Relaxed structures from a DFT study of these cases:
- the reaction Zr(acac)* + F* + Hacac(g) → Zr(acac)2* + HF(g) at a top Zr atom (originally bonded to 6 F) on amorphous ZrF4
- the reaction Zr(acac)2* + 2 F* → Zr vacancy + ZrF2(acac)2(g) at a top Zr atom (originally bonded to 6 F) on amorphous ZrF4
- the reaction Zr* + 4 F* → Zr vacancy + ZrF4(g) at a top Zr atom (originally bonded to 6 F) on amorphous ZrF4
- the reaction Zr* + 4 F* + 2 Hacac(g) → Zr vacancy + ZrF2(acac)2(g) + 2 HF(g) at a top Zr atom (originally bonded to 6 F) on amorphous ZrF4
- the reaction Zr(acac)* + F* + Sn(acac)2(g) → Zr(acac)2* + SnF(acac)(g) at a top Zr atom (originally bonded to 6 F) on amorphous ZrF4
- the reaction Zr* + 4 F* + 2 Sn(acac)2(g) → Zr vacancy + ZrF2(acac)2(g) + 2 SnF(acac)(g) at a top Zr atom (originally bonded to 6 F) on amorphous ZrF4
- a top Zr atom (originally bonded to 6 F) carrying 1 acac (the surface has 1 F fewer) on amorphous ZrF4
- a top Zr atom (originally bonded to 6 F) carrying 2 acac (the surface has 2 F fewer) on amorphous ZrF4

They can include metastable forms and reference structures, such as a clean host or a free molecule. Learned potentials proposed many of the starting structures, and made any amorphous part.

A slab (C10F82H14O4Zr21), relaxed in r2SCAN+rVV10 with the first 29 atoms held:
131
Lattice="11.8 0 0 0 11.8 0 0 0 32.5" pbc="T T F"
F 5.17 3.667 6
F 0.532 4.225 6.299
F 5.885 0.834 6.603
F 3.021 1.759 6.646
F 0.841 9.251 6.901
F 9.832 0.775 7.142
Zr 4.769 2.257 7.186
F 8.232 7.753 7.41
F 10.081 3.403 7.685
F 5.358 6.38 7.696
F 0.776 6.566 7.722
Zr 11.765 4.638 8.037
F 10.121 5.927 7.964
F 6.467 2.883 8.49
F 3.026 7.664 8.563
Zr 1.106 8.451 8.568
F 0.235 2.608 8.72
F 3.941 3.478 8.74
F 10.767 8.273 8.673
F 2.725 10.107 8.707
Zr 10.246 1.605 8.767
F 4.37 0.72 8.857
F 1.751 4.505 8.991
F 11.655 0.06 9.06
Zr 8.93 7.241 9.077
F 4.989 9.115 9.229
Zr 4.928 7.051 9.395
F 8.822 0.213 9.552
F 8.221 5.291 9.582
F 6.945 7.473 9.72
F 8.906 2.825 9.792
F 8.579 9.289 9.767
Zr 4.147 10.895 9.953
F 11.116 4.889 10.09
F 5.813 5.216 10.075
F 3.446 5.868 10.088
F 0.661 9.717 10.087
F 6.332 10.927 10.054
F 0.788 7.122 10.243
Zr 7.018 3.528 10.315
F 2.078 2.295 10.47
F 2.286 11.655 10.599
Zr 3.104 3.883 10.696
F 10.881 1.413 10.859
F 5.032 3.059 10.937
F 9.948 7.112 10.906
F 7.05 1.672 11.018
Zr 8.141 10.809 11.072
Zr 0.322 11.581 11.099
F 10.32 10.607 11.153
F 3.6 9.568 11.415
F 1.433 4.868 11.523
F 5.039 7.537 11.476
F 4.552 0.267 11.609
Zr 11.582 6.102 11.731
F 7.638 4.055 12.168
F 4.23 5.063 12.293
F 2.53 7.308 12.313
F 8.374 9.217 12.345
F 8.917 0.336 12.402
F 9.988 4.998 12.458
F 0.841 10.226 12.519
F 6.635 11.025 12.515
F 0.747 0.995 12.707
F 2.955 3.156 12.706
F 11.662 7.933 12.691
F 8.131 6.645 13.043
Zr 4 8.254 13.13
F 0.257 5.622 13.582
F 6.127 8.371 13.619
Zr 5.275 0.394 13.67
F 5.215 2.467 13.687
F 4.499 10.221 13.68
F 3.198 0.684 13.773
F 9.195 2.573 13.826
F 10.616 10.826 13.951
Zr 8.431 4.686 14.056
F 6.246 4.879 14.051
F 7.194 0.989 14.233
Zr 4.193 4.306 14.194
F 4.326 6.7 14.327
Zr 8.036 8.307 14.349
F 2.383 8.928 14.27
Zr 0.274 9.287 14.413
Zr 9.254 0.578 14.501
F 2.4 5.158 14.489
F 10.059 8.374 14.549
F 0.697 3.317 14.598
F 8.267 10.438 14.595
Zr 1.504 1.445 14.733
F 1.245 11.158 14.799
F 11.152 1.237 14.968
F 10.246 4.824 15.021
F 3.124 2.753 15.18
F 0.685 7.38 15.192
F 8.266 6.403 15.333
F 5.106 0.134 15.528
F 7.885 3.742 15.62
Zr 0.494 5.262 15.639
F 7.25 8.567 16.065
O 4.584 4.653 16.184
F 11.659 9.613 16.24
F 8.915 0.656 16.357
F 1.564 1.213 16.602
O 2.028 5.678 16.93
O 0.03 3.785 17.016
O 11.058 6.325 16.983
H 7.023 5.625 17.05
C 4.931 5.364 17.188
H 1.416 8.162 17.526
C 2.74 6.501 17.603
H 6.54 4.085 17.712
C 6.304 5.149 17.723
H 8.682 7.383 17.715
H 10.441 1.606 17.827
C 4.109 6.325 17.789
C 10.253 5.98 17.913
C 10.973 3.638 17.961
C 2.023 7.632 18.264
C 10.156 4.677 18.406
H 4.585 6.97 18.515
C 9.415 7.083 18.469
C 10.904 2.277 18.556
H 0.115 1.902 18.724
H 6.417 5.567 18.72
H 10.043 7.956 18.653
H 2.707 8.324 18.749
H 1.325 7.228 19.001
H 9.454 4.474 19.201
H 8.894 6.79 19.378
H 10.321 2.257 19.473

A slab (C10F82H14O4Zr21), relaxed in r2SCAN+rVV10 with the first 29 atoms held:
131
Lattice="11.8 0 0 0 11.8 0 0 0 32.5" pbc="T T F"
F 5.17 3.667 6
F 0.532 4.225 6.299
F 5.885 0.834 6.603
F 3.021 1.759 6.646
F 0.841 9.251 6.901
F 9.832 0.775 7.142
Zr 4.769 2.257 7.186
F 8.232 7.753 7.41
F 10.081 3.403 7.685
F 5.358 6.38 7.696
F 0.776 6.566 7.722
Zr 11.765 4.638 8.037
F 10.121 5.927 7.964
F 6.467 2.883 8.49
F 3.026 7.664 8.563
Zr 1.106 8.451 8.568
F 0.235 2.608 8.72
F 3.941 3.478 8.74
F 10.767 8.273 8.673
F 2.725 10.107 8.707
Zr 10.246 1.605 8.767
F 4.37 0.72 8.857
F 1.751 4.505 8.991
F 11.655 0.06 9.06
Zr 8.93 7.241 9.077
F 4.989 9.115 9.229
Zr 4.928 7.051 9.395
F 8.822 0.213 9.552
F 8.221 5.291 9.582
F 6.94 7.484 9.694
F 8.901 2.821 9.78
F 8.589 9.278 9.77
Zr 4.144 10.871 9.98
F 11.128 4.915 10.064
F 5.834 5.261 10.102
F 0.654 9.72 10.079
F 6.336 10.929 10.051
F 0.843 7.118 10.245
Zr 7.038 3.557 10.333
F 3.484 5.858 10.253
F 2.017 2.246 10.642
Zr 3.041 3.846 10.569
F 2.28 11.645 10.602
F 10.867 1.439 10.847
F 5.016 3.164 10.917
F 9.972 7.079 10.895
F 7.022 1.719 11.048
F 10.305 10.63 11.141
Zr 8.142 10.797 11.079
Zr 0.313 11.61 11.097
F 1.379 4.772 11.448
F 5.012 7.611 11.448
F 3.623 9.607 11.482
F 4.56 0.325 11.582
Zr 11.639 6.116 11.749
F 7.727 4.115 12.142
F 8.355 9.198 12.348
F 8.896 0.339 12.41
F 2.52 7.215 12.418
F 10.119 4.969 12.5
F 0.722 10.272 12.509
F 6.629 11.029 12.496
F 3.369 3.873 12.582
F 0.698 1.024 12.72
F 11.645 7.937 12.683
F 8.219 6.607 13.073
Zr 3.985 8.145 13.282
F 4.61 6.1 13.462
Zr 5.238 0.383 13.636
F 5.217 2.46 13.612
F 0.502 5.658 13.559
F 3.134 0.736 13.654
F 6.128 8.25 13.706
F 4.577 10.214 13.729
F 9.185 2.571 13.82
F 2.291 9.128 14.025
F 10.58 10.866 13.979
Zr 8.591 4.674 14.123
F 6.471 4.645 14.195
F 7.162 0.958 14.258
Zr 4.417 4.277 14.438
Zr 8.06 8.274 14.371
Zr 0.249 9.323 14.418
Zr 9.226 0.572 14.523
F 0.789 3.353 14.539
F 10.078 8.381 14.546
F 8.242 10.426 14.587
F 2.613 5.174 14.706
Zr 1.478 1.456 14.756
F 1.214 11.204 14.821
F 11.13 1.288 14.997
F 10.434 4.961 14.991
F 3.164 2.723 15.106
F 0.771 7.464 15.159
O 3.897 7.688 15.344
F 8.325 6.409 15.364
F 4.962 0.367 15.508
Zr 0.664 5.35 15.658
F 8.241 3.804 15.784
F 7.348 8.573 16.114
H 5.386 9.729 16.12
F 11.627 9.658 16.238
H 3.71 10.239 16.241
F 4.778 4.545 16.276
F 8.906 0.61 16.379
C 3.976 8.18 16.528
F 1.62 1.237 16.623
C 4.464 9.576 16.673
O 0.159 3.833 16.973
O 2.117 5.84 16.994
O 11.221 6.393 16.999
C 3.657 7.474 17.698
H 4.613 9.857 17.712
H 10.525 1.671 17.758
H 8.633 7.157 17.77
C 11.113 3.687 17.932
C 10.406 6.035 17.916
C 2.896 6.323 17.879
C 10.329 4.73 18.411
C 9.505 7.105 18.431
H 10.006 8.072 18.38
C 11.012 2.314 18.496
H 4.055 7.908 18.605
H 0.21 1.907 18.655
H 3.341 4.6 18.991
H 9.616 4.518 19.194
C 2.921 5.592 19.181
H 10.431 2.293 19.415
H 9.156 6.896 19.44
H 1.901 5.447 19.545
H 3.523 6.096 19.932

A slab (C10F82H14O4Zr21), relaxed in r2SCAN+rVV10 with the first 29 atoms held:
131
Lattice="11.8 0 0 0 11.8 0 0 0 32.5" pbc="T T F"
F 5.17 3.667 6
F 0.532 4.225 6.299
F 5.885 0.834 6.603
F 3.021 1.759 6.646
F 0.841 9.251 6.901
F 9.832 0.775 7.142
Zr 4.769 2.257 7.186
F 8.232 7.753 7.41
F 10.081 3.403 7.685
F 5.358 6.38 7.696
F 0.776 6.566 7.722
Zr 11.765 4.638 8.037
F 10.121 5.927 7.964
F 6.467 2.883 8.49
F 3.026 7.664 8.563
Zr 1.106 8.451 8.568
F 0.235 2.608 8.72
F 3.941 3.478 8.74
F 10.767 8.273 8.673
F 2.725 10.107 8.707
Zr 10.246 1.605 8.767
F 4.37 0.72 8.857
F 1.751 4.505 8.991
F 11.655 0.06 9.06
Zr 8.93 7.241 9.077
F 4.989 9.115 9.229
Zr 4.928 7.051 9.395
F 8.822 0.213 9.552
F 8.221 5.291 9.582
F 6.945 7.473 9.721
F 8.905 2.824 9.792
F 8.579 9.289 9.767
Zr 4.147 10.896 9.953
F 11.117 4.89 10.089
F 5.812 5.217 10.075
F 3.445 5.868 10.088
F 0.661 9.718 10.086
F 6.332 10.927 10.055
F 0.789 7.123 10.244
Zr 7.018 3.528 10.315
F 2.078 2.296 10.47
F 2.287 11.656 10.599
Zr 3.103 3.883 10.697
F 10.881 1.414 10.859
F 5.032 3.059 10.937
F 9.947 7.112 10.906
F 7.05 1.672 11.018
Zr 8.142 10.81 11.072
Zr 0.322 11.581 11.098
F 10.32 10.608 11.152
F 3.601 9.569 11.416
F 1.433 4.868 11.523
F 5.037 7.537 11.476
F 4.552 0.267 11.609
Zr 11.582 6.103 11.732
F 7.639 4.057 12.166
F 4.231 5.063 12.293
F 2.529 7.309 12.315
F 8.376 9.219 12.345
F 8.918 0.337 12.402
F 9.988 4.998 12.458
F 0.841 10.228 12.519
F 6.636 11.027 12.515
F 0.75 0.998 12.706
F 2.954 3.157 12.706
F 11.661 7.934 12.69
F 8.134 6.645 13.042
Zr 4.001 8.255 13.13
F 0.258 5.623 13.582
F 6.128 8.371 13.615
Zr 5.276 0.394 13.669
F 5.215 2.468 13.685
F 4.502 10.221 13.68
F 3.199 0.684 13.774
F 9.194 2.575 13.826
F 10.616 10.826 13.95
F 6.247 4.879 14.05
Zr 8.43 4.689 14.055
F 7.195 0.991 14.233
Zr 4.193 4.307 14.195
F 4.327 6.7 14.328
F 2.383 8.933 14.268
Zr 8.036 8.308 14.351
Zr 0.274 9.289 14.413
Zr 9.254 0.58 14.499
F 2.401 5.16 14.491
F 0.696 3.321 14.604
F 10.059 8.374 14.55
F 8.267 10.44 14.597
Zr 1.503 1.448 14.73
F 1.244 11.162 14.8
F 11.152 1.239 14.961
F 10.245 4.832 15.019
F 3.124 2.755 15.178
F 0.689 7.383 15.188
F 8.261 6.407 15.333
F 5.109 0.134 15.528
F 7.888 3.748 15.623
Zr 0.493 5.265 15.641
F 7.246 8.571 16.064
O 4.586 4.652 16.184
F 11.659 9.614 16.24
F 8.916 0.661 16.355
F 1.556 1.221 16.6
O 2.027 5.679 16.932
O 0.016 3.793 17.02
O 11.06 6.338 16.979
H 7.027 5.615 17.058
C 4.932 5.365 17.188
H 1.399 8.151 17.526
C 2.742 6.505 17.599
H 6.534 4.081 17.725
C 6.303 5.146 17.729
H 8.684 7.404 17.72
H 10.374 1.637 17.849
C 4.111 6.329 17.785
C 10.256 6.001 17.914
C 10.961 3.655 17.967
C 2.027 7.639 18.257
C 10.155 4.701 18.413
H 4.587 6.976 18.508
C 9.426 7.111 18.468
C 10.879 2.295 18.563
H 10.057 7.986 18.636
H 0.083 1.895 18.701
H 6.413 5.568 18.726
H 2.714 8.345 18.718
H 1.351 7.238 19.017
H 9.455 4.506 19.212
H 8.916 6.828 19.386
H 10.322 2.29 19.497

A slab (C10F82H14O4Zr21), relaxed in r2SCAN+rVV10 with the first 29 atoms held:
131
Lattice="11.8 0 0 0 11.8 0 0 0 32.5" pbc="T T F"
F 5.17 3.667 6
F 0.532 4.225 6.299
F 5.885 0.834 6.603
F 3.021 1.759 6.646
F 0.841 9.251 6.901
F 9.832 0.775 7.142
Zr 4.769 2.257 7.186
F 8.232 7.753 7.41
F 10.081 3.403 7.685
F 5.358 6.38 7.696
F 0.776 6.566 7.722
Zr 11.765 4.638 8.037
F 10.121 5.927 7.964
F 6.467 2.883 8.49
F 3.026 7.664 8.563
Zr 1.106 8.451 8.568
F 0.235 2.608 8.72
F 3.941 3.478 8.74
F 10.767 8.273 8.673
F 2.725 10.107 8.707
Zr 10.246 1.605 8.767
F 4.37 0.72 8.857
F 1.751 4.505 8.991
F 11.655 0.06 9.06
Zr 8.93 7.241 9.077
F 4.989 9.115 9.229
Zr 4.928 7.051 9.395
F 8.822 0.213 9.552
F 8.221 5.291 9.582
F 6.937 7.463 9.727
F 8.894 2.818 9.786
F 8.564 9.285 9.767
Zr 4.138 10.895 9.959
F 11.147 4.901 10.076
F 5.774 5.207 10.087
F 3.43 5.903 10.118
F 0.648 9.715 10.078
F 6.323 10.941 10.053
Zr 7.018 3.537 10.329
F 0.788 7.125 10.253
F 2.121 2.291 10.6
Zr 3.103 3.907 10.632
F 2.272 11.649 10.571
F 10.877 1.411 10.855
F 4.996 3.037 10.923
F 9.959 7.097 10.896
F 7.039 1.708 11.058
Zr 8.133 10.806 11.073
Zr 0.309 11.567 11.094
F 10.296 10.601 11.16
F 3.59 9.536 11.398
F 1.438 4.809 11.496
F 5.027 7.494 11.499
F 4.509 0.253 11.625
Zr 11.6 6.092 11.775
F 7.646 4.192 12.122
F 8.904 0.403 12.348
F 2.488 7.299 12.304
F 3.995 4.788 12.357
F 10.053 4.956 12.435
F 8.321 9.227 12.358
F 0.818 10.208 12.504
F 6.627 11.064 12.504
F 0.819 0.996 12.633
F 11.613 7.917 12.748
F 8.235 6.674 13.081
Zr 3.96 8.235 13.13
F 2.53 3.041 13.249
F 0.453 5.603 13.582
F 4.499 10.201 13.65
Zr 5.258 0.382 13.691
F 5.052 2.438 13.71
F 6.082 8.331 13.706
F 3.22 0.63 13.917
F 9.049 2.74 13.867
F 10.571 10.854 13.917
F 6.261 4.677 14.096
Zr 8.349 4.788 14.104
F 7.165 1.103 14.181
F 4.272 6.585 14.201
F 2.358 8.949 14.256
Zr 9.22 0.636 14.433
Zr 4.044 4.252 14.411
Zr 8.001 8.365 14.415
Zr 0.249 9.365 14.433
F 8.216 10.55 14.537
Zr 1.5 1.604 14.64
F 10.011 8.454 14.606
F 11.097 1.362 14.657
F 10.137 5.517 14.814
F 1.176 11.249 14.753
F 0.588 3.441 14.873
F 2.353 5.198 15.008
F 0.633 7.453 15.231
F 7.836 6.475 15.345
F 5.256 0.036 15.546
F 3.169 2.699 15.512
Zr 0.264 5.4 15.732
O 8.28 3.937 15.956
F 4.716 4.688 16.142
F 7.393 8.79 16.159
F 8.949 0.731 16.299
F 11.626 9.712 16.253
F 1.282 1.348 16.511
H 6.492 2.142 16.595
O 11.012 4.019 16.848
O 10.828 6.628 17.014
C 8.127 3.385 17.103
O 1.493 5.683 17.349
C 6.779 2.826 17.397
H 6.043 3.631 17.398
C 10.504 3.521 17.902
H 9.954 9.09 17.91
C 9.143 3.252 18.053
C 11.056 7.308 18.058
H 6.757 2.29 18.342
C 1.529 6.45 18.389
H 8.986 7.692 18.352
H 3.633 6.619 18.521
C 9.942 8.185 18.524
H 0.371 2.421 18.573
C 0.48 7.27 18.758
H 8.856 2.762 18.972
C 11.468 3.15 18.984
C 2.794 6.368 19.174
H 0.248 4.032 19.263
H 2.951 5.335 19.492
H 0.59 7.89 19.635
H 10.051 8.472 19.568
H 10.975 2.739 19.861
H 2.787 7.025 20.041
